Relaxed structures: amorphous SiO2/HfO2 with an oxide layer of 75% Ge and 25% Hg

Each slab has the added oxide between SiO2 below and HfO2 above. Learned potentials melted, quenched and relaxed it. DFT then relaxed only its middle, for up to 12 steps.

A slab (Ge6Hf24Hg2O110Si24), relaxed in r2SCAN:
166
Lattice="10.5 0 0 0 10.5 0 0 0 29" pbc="T T F"
O 3.696 0.195 5.19
O 1.957 2.213 5.227
O 0.95 10.071 5.276
O 6.264 9.827 5.39
Si 2.177 0.62 5.65
O 7.103 7.134 5.563
O 8.821 9.131 5.573
O 6.562 4.452 5.658
O 1.336 4.87 5.744
O 9.173 5.46 5.653
O 0.394 7.495 5.904
Si 5.102 0.3 6.046
O 3.919 3.954 6.002
Si 7.304 8.705 6.018
Si 2.313 3.588 6.094
Si 7.601 5.665 6.1
Si 10.387 9.056 6.061
O 5.554 1.892 6.166
Si 0.138 5.901 6.254
Si 5.445 3.518 6.46
O 2.238 0.575 7.258
O 4.855 10.169 7.53
O 2.057 3.175 7.641
O 6.982 8.707 7.631
O 10.259 9.547 7.603
O 7.612 5.646 7.722
O 0.058 5.784 7.869
O 5.776 3.847 8.05
Si 1.889 1.726 8.326
O 4.657 7.613 8.435
Si 5.565 8.991 8.396
O 0.335 1.472 8.722
Si 6.919 4.729 8.854
Si 10.296 10.442 8.932
O 2.088 7.104 9.017
Si 0.812 6.099 9.24
O 2.995 1.521 9.459
O 8.027 3.844 9.638
Si 3.606 7.056 9.614
O 8.87 0.195 9.686
O 1.337 4.71 9.931
O 5.804 9.604 9.862
O 6.239 5.69 9.952
O 3.748 5.51 10.13
O 10.177 6.813 10.132
O 0.816 9.78 10.052
Si 3.22 1.641 11.034
Si 2.609 4.689 10.958
O 3.727 7.919 11.009
Si 8.712 0.713 11.232
Si 8.389 3.775 11.232
Si 5.775 10.282 11.32
O 4.655 0.983 11.444
O 3.227 3.224 11.381
O 8.873 2.295 11.52
Si 6.596 5.827 11.528
Si 9.46 6.447 11.528
O 7.877 6.808 11.549
Si 0.942 10.185 11.635
O 7.212 0.389 11.695
O 9.541 4.814 11.698
O 1.979 0.938 11.786
O 7.02 4.303 12.021
O 9.925 0.062 12.087
O 2.123 5.345 12.333
O 5.406 6.447 12.392
Si 4.558 7.839 12.427
O 5.505 9.148 12.42
O 10.103 7.307 12.657
O 1.564 9.09 12.654
O 3.807 7.899 13.838
Ge 0.686 8.087 13.78
Hg 5.159 2.769 13.898
Hf 1.857 4.614 14.193
O 3.805 4.264 14.429
O 0.913 6.546 14.64
O 9.979 9.091 14.593
O 0.822 3.071 14.744
O 6.417 1.634 15.174
O 8.179 6.689 15.232
Si 3.74 8.336 15.435
O 2.066 8.612 15.466
Ge 8.847 8.232 15.612
O 6.336 4.695 15.904
O 4.352 9.779 15.879
O 2.29 5.236 16.079
O 4.278 7.037 16.248
O 7.739 9.393 16.258
Ge 6.686 2.954 16.396
O 8.437 3.422 16.371
O 10.237 5.042 16.427
Hf 4.274 4.955 16.473
Ge 0.916 6.372 16.497
Hg 1.106 10.101 16.468
Hf 0.079 2.951 16.64
O 4.714 2.866 16.788
Hf 8.21 5.469 16.832
O 9.996 7.697 16.925
Hf 5 0.697 17.163
O 10.379 0.971 17.277
O 1.869 2.948 17.465
O 6.762 1.857 17.839
O 7.239 7.236 17.939
O 1.553 6.988 17.972
Ge 7.392 9.037 17.97
O 5.944 9.883 18.316
O 3.455 0.877 18.426
O 6.778 4.601 18.42
O 3.655 4.935 18.446
O 9.912 2.968 18.735
O 9.542 5.765 18.694
O 8.874 9.519 18.818
Hf 10.197 7.79 19.132
O 3.391 8.571 19.14
Hf 2.761 3.103 19.155
O 0.802 9.688 19.33
Hf 10.021 0.919 19.387
Hf 3.046 6.642 19.477
Hf 6.84 2.879 19.624
Hf 6.93 6.127 19.74
Ge 10.005 4.433 19.835
Hf 2.67 10.198 19.827
O 1.32 4.373 19.922
O 1.454 1.616 20.092
O 4.887 2.582 20.068
O 5.04 6.76 20.121
O 8.296 1.595 20.187
O 8.443 7.349 20.241
O 1.256 7.207 20.285
O 8.275 4.318 20.428
O 3.122 0.516 21.803
O 6.627 0.517 21.804
O 10.125 0.516 21.805
O 3.13 5.767 21.804
O 6.631 5.766 21.8
O 10.127 5.765 21.802
O 3.131 3.044 22.004
O 6.633 3.045 22.001
O 10.13 3.044 22.002
O 3.13 8.295 21.998
O 6.628 8.294 21.995
O 10.13 8.294 21.998
Hf 1.379 1.932 22.289
Hf 4.882 1.934 22.288
Hf 8.38 1.932 22.29
Hf 1.38 7.183 22.285
Hf 4.879 7.183 22.283
Hf 8.379 7.182 22.283
Hf 3.131 4.518 23.39
Hf 6.633 4.521 23.388
Hf 10.13 4.518 23.39
Hf 3.128 9.77 23.388
Hf 6.628 9.767 23.387
Hf 10.128 9.769 23.388
O 1.377 0.564 23.762
O 4.876 0.565 23.76
O 8.378 0.565 23.765
O 1.379 3.372 23.817
O 4.883 3.374 23.814
O 8.381 3.375 23.814
O 1.38 5.813 23.758
O 4.882 5.815 23.757
O 8.379 5.817 23.761
O 1.379 8.623 23.81
O 4.879 8.623 23.811
O 8.377 8.624 23.807

A slab (Ge6Hf24Hg2O110Si24), relaxed in r2SCAN:
166
Lattice="10.5 0 0 0 10.5 0 0 0 29" pbc="T T F"
O 8.274 3.358 5.118
O 6.327 1.685 5.2
O 5.627 4.313 5.434
O 10.084 5.055 5.527
O 4.597 10.316 5.56
O 1.891 0.118 5.659
Si 6.782 3.162 5.69
O 0.167 2.249 5.833
Si 9.652 3.538 5.974
O 1.067 7.062 5.98
O 9.02 7.674 6
O 9.786 10.264 5.959
Si 5.993 0.391 6.128
O 7.184 9.766 6.062
O 3.271 8.268 6.199
O 3.303 5.57 6.275
Si 10.114 6.482 6.338
Si 3.222 9.884 6.28
Si 0.534 0.724 6.362
Si 8.67 9.215 6.49
Si 4.653 4.762 6.699
Si 2.508 6.942 6.692
O 6.888 3.154 7.318
O 4.352 3.371 7.536
O 9.363 3.619 7.558
O 5.704 0.952 7.651
O 5.41 5.811 7.665
O 3.261 10.345 7.832
O 9.987 6.098 7.93
O 0.81 0.624 7.991
Si 5.638 2.513 8.124
O 8.748 9.251 8.112
O 2.224 7.022 8.284
Si 9.175 4.836 8.596
O 6.569 7.898 8.61
Si 2.168 0.381 8.881
O 7.698 5.417 8.86
Si 6.348 6.304 8.865
Si 7.778 8.749 9.285
O 2.468 1.804 9.642
O 5.769 2.787 9.691
Si 1.815 6.76 9.809
O 1.468 5.181 9.87
O 9.649 4.095 9.956
O 7.212 10.074 10.04
O 2.24 9.759 10.077
O 8.536 7.665 10.239
O 5.668 6.159 10.322
O 0.569 7.678 10.325
Si 0.398 4.516 10.877
O 4.712 10.153 10.929
O 2.939 6.917 10.954
Si 2.488 2.27 11.218
Si 9.79 7.276 11.229
Si 5.533 2.858 11.298
Si 6.267 10.418 11.319
Si 3.169 9.995 11.404
O 1.21 3.259 11.549
O 3.92 2.961 11.551
O 6.272 1.483 11.815
O 10.203 5.748 11.753
Si 5.908 5.844 11.892
O 2.52 0.851 12.043
O 6.115 4.222 11.976
O 6.82 9.367 12.427
O 7.178 6.662 12.493
Si 3.247 7.215 12.513
O 9.329 8.126 12.537
O 3.186 8.857 12.556
O 4.653 6.44 12.747
Si 7.736 8.125 12.966
O 2.233 6.747 13.702
O 2.199 2.228 14.29
O 7.692 8.268 14.556
O 9.025 3.433 14.684
O 5.274 2.604 14.812
Hg 1.868 0.304 14.88
Ge 3.558 2.843 15.144
O 8.714 0.367 15.164
Ge 2.076 7.34 15.377
Hg 10.164 4.891 15.491
O 1.462 8.95 15.459
O 5.933 10.436 15.486
O 3.292 4.507 15.6
Ge 7.507 9.64 15.618
Ge 8.933 2.032 15.752
Ge 5.645 1.495 16.213
O 0.666 6.552 16.229
O 3.59 7.047 16.28
O 3.766 1.672 16.518
O 7.305 2.232 16.613
O 10.425 2.152 16.617
Ge 3.908 5.312 17.045
O 7.442 8.762 17.081
O 4.657 3.888 17.988
O 5.308 6.217 18.029
O 5.554 1.253 18.14
O 2.551 5.782 18.136
O 9.634 9.032 18.196
O 1.85 0.85 18.349
O 8.833 6.43 18.256
Hf 0.169 7.453 18.296
O 8.948 0.984 18.445
O 1.876 3.35 18.403
O 1.976 8.491 18.393
O 8.91 3.555 18.491
Hf 7.039 7.466 18.497
O 5.266 8.736 18.503
Hf 3.487 2.089 18.585
Hf 0.196 2.111 18.664
Hf 7.383 2.12 18.761
Hf 3.68 7.509 18.784
O 0.332 5.953 19.73
Hf 8.973 4.985 19.822
Hf 1.972 4.726 19.883
Hf 5.348 4.803 19.875
Hf 1.849 9.974 19.877
Hf 9.044 9.986 19.851
Hf 5.437 10.12 19.922
O 3.726 0.667 20.008
O 7.063 5.895 19.956
O 7.166 0.635 20.135
O 0.192 0.683 20.214
O 3.756 6.016 20.243
O 7.305 8.6 20.176
O 3.701 3.37 20.313
O 6.923 3.376 20.267
O 0.198 3.476 20.341
O 0.211 8.593 20.355
O 3.613 8.705 20.405
O 1.923 4.543 21.991
O 5.424 4.548 21.992
O 8.915 4.548 21.993
O 1.922 9.792 21.986
O 5.423 9.796 21.988
O 8.914 9.796 21.987
O 1.926 2.017 22.182
O 5.427 2.019 22.187
O 8.925 2.021 22.185
O 1.925 7.266 22.184
O 5.425 7.269 22.188
O 8.924 7.269 22.186
Hf 0.176 3.132 22.474
Hf 3.676 3.132 22.473
Hf 7.175 3.137 22.476
Hf 0.176 8.381 22.469
Hf 3.677 8.381 22.47
Hf 7.175 8.386 22.473
Hf 1.926 0.545 23.569
Hf 5.426 0.546 23.573
Hf 8.924 0.547 23.572
Hf 1.925 5.796 23.574
Hf 5.426 5.797 23.577
Hf 8.924 5.798 23.577
O 0.174 4.502 23.945
O 3.675 4.501 23.947
O 0.173 9.751 23.939
O 3.675 9.751 23.942
O 7.173 9.753 23.949
O 0.177 1.692 23.998
O 3.675 1.692 23.999
O 7.176 1.694 24
O 7.173 4.503 23.955
O 0.176 6.944 23.999
O 3.675 6.944 24.001
O 7.176 6.945 24.002

A slab (Ge6Hf24Hg2O110Si24), relaxed in r2SCAN:
166
Lattice="10.5 0 0 0 10.5 0 0 0 30" pbc="T T F"
O 10.432 10.447 5.447
O 2.629 0.649 5.548
O 0.204 5.222 5.545
O 7.85 9.579 5.57
O 0.784 2.546 5.725
O 2.8 4.302 5.664
O 8.093 5.905 5.736
O 5.471 4.987 5.776
O 6.049 7.687 5.929
O 9.876 7.841 5.898
O 5.212 10.276 5.944
Si 1.084 0.961 6.028
Si 1.238 4.073 6.126
Si 9.383 9.387 6.14
Si 6.55 6.152 6.243
Si 9.622 6.257 6.245
O 4.524 2.376 6.26
Si 6.425 9.243 6.328
Si 4.026 0.804 6.416
Si 4.257 4.004 6.359
O 1.032 0.646 7.616
O 1.184 4.244 7.738
O 9.28 9.691 7.745
O 6.723 6.075 7.837
O 3.598 0.367 7.949
O 4.113 4.438 7.917
O 9.85 6.064 7.864
O 6.734 9.429 7.93
Si 2.177 0.593 8.738
Si 8.024 10.09 8.693
O 7.815 1.216 8.784
Si 0.467 5.274 8.758
O 5.628 2.714 9.063
O 8.027 3.682 9.256
O 1.673 6.229 9.308
Si 4.716 4.019 9.35
Si 6.574 6.342 9.443
Si 7.11 2.394 9.58
O 2.139 1.911 9.655
O 1.826 9.862 9.739
O 10.27 4.621 10.023
O 5.622 5.168 9.998
O 5.889 7.705 10.019
O 8.011 6.099 10.213
O 8.122 9.493 10.176
Si 8.705 4.638 10.345
O 3.629 3.761 10.507
Si 2.071 6.634 10.826
Si 2.909 2.413 10.988
O 3.612 7.06 11.063
O 7.063 2.143 11.156
Si 1.224 9.466 11.198
O 1.153 7.872 11.278
Si 4.991 7.842 11.392
O 3.976 1.313 11.504
O 10.229 9.943 11.522
Si 8.655 9.617 11.708
O 8.649 3.982 11.85
O 1.609 5.403 11.758
O 4.686 9.366 11.902
O 1.881 2.686 12.19
O 2.188 10.076 12.345
Si 3.739 0.047 12.503
Ge 8.24 2.02 12.462
O 7.981 0.285 12.572
O 5.865 7.221 12.612
O 8.228 8.303 12.553
O 9.966 1.931 12.889
Si 0.878 2.434 13.414
Hg 8.207 5.209 13.367
Ge 1.558 5.445 13.48
Si 7.028 7.873 13.579
O 7.417 2.715 13.867
O 3.174 5.374 13.997
O 3.92 0.53 14.052
O 0.636 3.958 14.075
O 0.452 6.621 14.075
O 7.625 6.657 14.537
O 1.579 1.599 14.616
O 6.473 8.783 14.774
Si 3.151 1.466 15.176
O 3.756 2.95 15.336
O 8.89 0.812 15.369
Ge 7.709 2.096 15.464
O 9.358 8.509 15.61
Hf 0.644 7.597 15.819
Hf 3.762 4.905 15.85
O 5.32 6.022 15.936
O 1.711 9.165 15.904
Hg 0.055 3.979 16.236
O 2.117 6.132 16.308
Hf 6.511 7.502 16.415
Ge 9.06 9.963 16.447
O 6.368 1.863 16.529
O 8.442 3.355 16.483
O 3.132 0.853 16.707
O 7.529 9.643 17.336
O 7.889 6.656 17.593
Hf 1.931 9.879 17.746
O 10.274 10.311 17.677
O 3.436 4.507 17.893
O 0.345 7.493 17.864
O 5.474 8.078 17.965
Hf 7.03 2.893 18.149
O 0.656 4.624 18.131
O 6.112 4.72 18.418
Hf 2.172 6.14 18.372
O 2.744 8.12 18.359
O 1.474 1.272 18.656
Hf 3.481 1.723 18.774
O 8.166 1.315 19.036
Ge 7.477 10.145 19.024
O 5.36 2.419 19.084
Ge 7.454 5.825 19.068
O 8.345 4.134 19.176
O 3.629 10.294 19.151
Hf 4.425 8.353 19.543
Hf 10.289 0.831 19.659
Hf 10.173 7.936 19.696
Hf 4.541 4.482 19.792
Hf 10.152 4.558 19.841
O 3.714 6.314 19.752
O 8.865 9.482 19.852
O 8.951 6.369 20.008
O 0.988 6.264 20.121
O 0.922 9.624 20.084
O 6.163 9.765 20.057
O 3.105 3.059 20.166
O 0.186 2.698 20.374
O 6.367 6.369 20.351
O 4.861 8.238 21.624
O 10.19 0.757 21.836
O 4.987 4.663 21.803
O 10.328 4.665 21.884
O 10.275 7.976 21.868
O 2.273 8.063 21.929
O 5.085 1.097 21.986
O 2.351 4.601 21.988
O 2.291 0.945 22.074
Hf 1.451 2.809 22.216
Hf 1.244 6.263 22.234
Hf 6.277 9.758 22.222
O 7.546 4.302 22.278
Hf 1.162 9.759 22.298
Hf 6.487 6.128 22.405
O 7.522 8.154 22.449
O 7.596 0.669 22.874
Hf 3.761 8.036 23.343
Hf 6.398 2.607 23.364
Hf 9.125 4.487 23.462
Hf 3.88 4.737 23.497
Hf 9.183 7.829 23.5
Hf 3.813 0.85 23.596
Hf 9.358 1.15 23.595
O 0.121 2.813 23.741
O 3.037 2.814 23.666
O 10.431 6.239 23.804
O 2.617 6.354 23.832
O 5.109 6.566 23.779
O 5.056 9.573 23.791
O 7.99 6.179 23.923
O 2.506 9.696 23.905
O 10.029 9.724 23.948
O 8.208 2.759 24.304
O 5.569 4.092 24.283
O 5.338 1.54 24.603

A slab (Ge6Hf24Hg2O110Si24), relaxed in r2SCAN:
166
Lattice="10.5 0 0 0 10.5 0 0 0 29" pbc="T T F"
O 8.019 7.15 5.114
O 6.321 9.27 5.219
O 5.318 6.712 5.365
O 4.869 4.063 5.506
O 8.17 0.663 5.569
O 5.598 1.404 5.741
Si 6.573 7.713 5.692
O 0.346 6.641 5.761
O 3.066 2.214 5.919
Si 6.651 0.181 6.006
O 2.818 5.676 6.012
Si 4.449 5.534 6.106
O 0.367 1.914 6.157
Si 4.62 2.615 6.239
Si 9.285 6.987 6.152
O 8.524 3.012 6.338
Si 9.27 1.555 6.434
O 1.88 10.378 6.484
Si 1.857 1.486 6.716
Si 1.638 6.504 6.763
O 9.398 8.479 6.804
O 8.886 5.684 7.035
O 2.342 7.92 7.082
O 6.735 7.722 7.311
Si 8.494 4.187 7.451
O 6.513 10.289 7.604
O 4.791 5.529 7.701
Si 1.972 9.331 7.717
O 9.37 0.597 7.757
O 4.869 2.918 7.84
Si 9.541 9.507 8.06
O 7.057 4.287 8.151
O 1.124 5.967 8.229
O 2.27 1.735 8.304
Si 6.81 8.898 8.421
O 9.59 3.572 8.479
Si 5.484 4.293 8.496
O 0.569 9.319 8.554
O 3.149 9.835 8.709
O 8.328 9.025 9.015
Si 3.046 0.794 9.413
O 4.589 1.24 9.713
O 5.865 8.66 9.738
Si 1.12 5.837 9.803
Si 9.998 3.521 10.035
O 5.222 4.446 10.076
O 0.983 4.228 10.183
O 7.306 1.212 10.276
O 10.226 6.506 10.27
O 9.889 2.01 10.55
O 2.31 6.641 10.507
O 2.176 0.768 10.78
Si 5.761 1.234 10.828
O 9.011 4.345 11.041
Si 8.672 1.14 11.178
Si 5.353 8.879 11.284
O 9.308 10.165 11.313
Si 9.434 5.843 11.506
O 3.794 8.505 11.454
Hg 2.584 2.497 11.687
Si 5.047 4.049 11.652
O 8.094 6.674 11.661
Si 2.423 7.709 11.736
O 5.536 10.422 11.719
O 5.561 2.511 11.786
O 1.024 8.545 11.889
O 3.53 4.182 12.188
O 6.216 8.138 12.429
O 8.175 1.672 12.639
O 5.999 4.937 12.602
Ge 10.154 9.37 12.606
O 10.333 5.836 12.845
Si 7.601 7.509 12.939
O 2.566 6.883 13.119
O 8.797 8.522 13.381
O 10.345 3.077 13.72
O 0.279 10.406 13.85
Ge 1.139 6.304 13.943
Ge 8.714 2.555 14.022
Si 6.546 5.054 14.121
O 7.323 6.486 14.177
O 7.534 3.773 14.471
O 1.707 4.825 14.689
O 4.894 0.53 15.032
O 0.574 7.479 15.069
Ge 0.741 3.497 15.188
O 5.343 5.103 15.213
O 8.839 1.291 15.291
Hg 6.868 0.713 15.4
Hf 0.416 0.294 15.749
O 1.621 2.046 15.659
O 2.285 9.804 15.932
O 3.002 6.79 16.181
Ge 4.008 10.175 16.265
O 10.043 3.659 16.448
Ge 4.095 5.473 16.352
O 3.264 3.991 16.665
O 4.921 8.775 16.716
Hf 1.553 7.949 16.795
O 10.181 9.225 16.818
O 3.843 0.85 17.616
Hf 2.567 2.594 17.825
O 0.701 1.208 17.852
O 4.88 6 17.875
O 0.376 6.721 17.913
O 8.136 1.613 17.966
O 7.706 6.761 18.037
Hf 9.745 2.741 18.224
Hf 5.866 7.943 18.293
Hf 9.254 8.067 18.329
O 7.444 9.276 18.343
O 1.724 9.057 18.624
O 1.176 3.72 18.731
O 3.869 3.203 19.17
O 9.313 4.345 19.309
O 4.835 9.204 19.385
Hf 7.942 0.404 19.498
Hf 0.72 5.519 19.522
Hf 0.843 0.007 19.551
Hf 4.39 0.533 19.605
Hf 7.705 5.476 19.645
O 6.292 4.187 19.707
Hf 4.486 5.002 19.659
O 9.561 9.509 19.677
O 2.593 6.091 19.94
O 2.492 1.173 20.034
O 6.161 1.262 20.06
O 9.67 1.526 20.05
O 6.012 6.783 20.088
O 9.532 6.797 20.078
O 0.823 0.228 21.72
O 4.333 0.229 21.721
O 7.828 0.231 21.721
O 0.828 5.477 21.726
O 4.323 5.479 21.728
O 7.833 5.481 21.728
O 0.832 2.756 21.909
O 4.326 2.757 21.914
O 7.829 2.756 21.914
O 0.829 8.003 21.918
O 4.328 8.005 21.916
O 7.826 8.005 21.916
Hf 2.578 1.639 22.199
Hf 6.078 1.64 22.202
Hf 9.58 1.637 22.201
Hf 2.578 6.886 22.211
Hf 6.077 6.889 22.208
Hf 9.578 6.886 22.211
Hf 0.831 4.221 23.307
Hf 4.327 4.222 23.309
Hf 7.831 4.222 23.307
Hf 0.828 9.472 23.305
Hf 4.329 9.473 23.305
Hf 7.828 9.476 23.305
O 2.576 0.263 23.667
O 6.08 0.268 23.677
O 9.577 0.266 23.676
O 2.578 3.069 23.734
O 6.078 3.075 23.73
O 9.582 3.072 23.727
O 2.574 5.512 23.684
O 6.078 5.515 23.679
O 9.583 5.515 23.685
O 2.58 8.323 23.737
O 6.077 8.326 23.734
O 9.576 8.325 23.733

A slab (Ge6Hf24Hg2O110Si24), relaxed in r2SCAN:
166
Lattice="10.5 0 0 0 10.5 0 0 0 29" pbc="T T F"
O 5.676 0.878 5.093
O 5.989 3.707 5.226
O 4.788 8.552 5.309
O 7.83 5.786 5.501
O 5.156 6.067 5.856
O -0.001 6.681 5.948
Si 5.198 10.013 5.912
Si 5.959 2.256 5.976
Si 6.423 5.077 6.002
O 2.629 6.923 5.988
Si 4.192 7.309 6.215
O 8.448 8.192 6.349
O 2.158 2.069 6.37
O 1.403 4.589 6.365
Si 8.938 6.659 6.356
O 8.978 0.225 6.584
O 7.445 2.252 6.599
O 3.774 10.405 6.582
Si 1.363 6.176 6.688
O 10.113 2.678 6.891
O 6.44 9.789 6.934
O 4.737 2.256 7.076
Si 1.163 3.161 7.052
Si 8.029 9.513 7.142
Si 3.377 1.341 7.166
Si 8.837 1.728 7.196
O 6.666 4.734 7.596
O 4.245 7.67 7.813
O 8.926 6.031 7.866
O 1.363 6.406 8.316
O 6.693 7.176 8.437
Si 7.486 5.762 8.55
O 1.645 3.34 8.607
O 2.813 1.052 8.663
O 8.643 1.626 8.804
O 8.263 9.516 8.752
Si 5.213 7.354 9.053
Si 2.499 2.406 9.593
Si 8.582 0.278 9.75
O 4.827 5.922 9.803
O 3.866 3.265 9.887
Si 1.222 6.186 9.897
O 7.724 5.067 9.975
O 10.421 5.262 10.038
O 5.425 8.669 9.954
O 10.04 10.486 10.42
Si 3.91 4.773 10.529
O 2.407 5.316 10.53
O 1.189 7.526 10.826
O 1.585 2.227 10.931
Si 9.079 4.981 10.85
O 7.582 0.454 11.029
O 9.239 3.429 11.354
O 3.737 8.021 11.581
Si 5.21 8.659 11.552
O 8.965 6.319 11.787
Ge 0.241 2.71 11.96
Si 10.482 10.221 11.958
O 4.249 4.534 12.09
O 5.374 10.161 12.139
O 6.311 7.614 12.164
Ge 2.142 8.182 12.209
O 1.534 9.818 12.168
Si 6.698 0.609 12.4
O 9.623 8.934 12.526
O 6.353 2.196 12.633
O 10.307 1.177 12.728
Si 9.521 7.361 12.896
O 7.101 4.8 12.971
O 0.532 4.008 13.093
O 0.533 6.849 13.304
Ge 6.87 6.502 13.37
Si 3.709 3.995 13.533
O 2.856 2.623 13.658
Si 6.523 3.431 13.687
O 7.376 0.048 13.769
O 2.747 7.956 13.866
O 8.376 7.136 14.039
Ge 1.087 5.336 14.105
O 2.811 5.199 14.208
O 5.098 3.806 14.333
O 5.604 6.507 14.584
O 7.492 2.987 14.933
Hg 9.134 4.104 15.237
O 2.612 10.241 15.174
Si 2.595 8.644 15.303
Hf 2.391 1.659 15.357
Hg 6.767 0.533 15.619
O 0.221 5.284 15.595
O 0.656 2.431 15.999
O 1.237 8.136 16.027
Ge 5.558 7.193 16.147
O 4.064 2.237 16.151
O 3.99 8.174 16.207
O 7.174 7.758 16.536
O 6.352 1.026 17.578
O 5.034 6.31 17.58
O 2.202 1.466 17.79
O 9.209 1.418 17.864
Hf 0.476 2.669 17.95
O 9.153 3.925 17.948
Hf 0.573 8.2 17.894
O 9.072 9.09 17.938
Hf 3.937 2.751 18.003
O 5.807 3.719 18.02
O 2.288 3.984 17.951
O 2.357 9.357 18.046
Hf 7.548 2.607 18.319
Ge 7.512 8.183 18.282
O 5.788 8.882 18.295
O 2.083 6.888 18.423
O 10.048 6.664 18.536
Hf 3.846 7.97 18.46
O 7.418 6.571 19.115
Hf 9.295 0.125 19.443
Hf 2.269 0.245 19.445
O 4.175 1.284 19.395
Hf 5.71 5.301 19.364
Hf 9.181 5.263 19.449
Hf 5.818 0.071 19.451
Hf 2.364 5.252 19.491
O 0.502 1.367 19.631
O 7.496 1.322 19.841
O 0.492 9.309 19.819
O 4.023 4.024 19.889
O 7.452 4.074 19.931
O 0.511 4.274 19.887
O 4.117 6.532 19.864
O 7.587 9.256 19.912
O 3.993 9.354 19.991
O 2.268 5.224 21.583
O 5.765 5.227 21.582
O 9.258 5.228 21.583
O 2.266 10.474 21.584
O 5.766 10.478 21.584
O 9.259 10.479 21.585
O 2.271 2.698 21.775
O 5.771 2.701 21.78
O 9.271 2.703 21.78
O 2.272 7.949 21.776
O 5.772 7.951 21.781
O 9.27 7.953 21.78
Hf 0.521 3.815 22.067
Hf 4.021 3.816 22.067
Hf 7.519 3.818 22.07
Hf 0.521 9.065 22.068
Hf 4.022 9.065 22.069
Hf 7.52 9.068 22.072
Hf 2.271 1.229 23.167
Hf 5.771 1.23 23.17
Hf 9.27 1.232 23.169
Hf 2.271 6.478 23.166
Hf 5.771 6.479 23.169
Hf 9.27 6.481 23.168
O 0.518 5.186 23.535
O 4.021 5.185 23.539
O 7.516 5.188 23.542
O 0.518 10.436 23.537
O 4.021 10.436 23.54
O 7.516 10.439 23.544
O 0.523 2.377 23.593
O 4.019 2.377 23.594
O 7.522 2.38 23.596
O 0.523 7.626 23.593
O 4.02 7.627 23.594
O 7.522 7.63 23.596
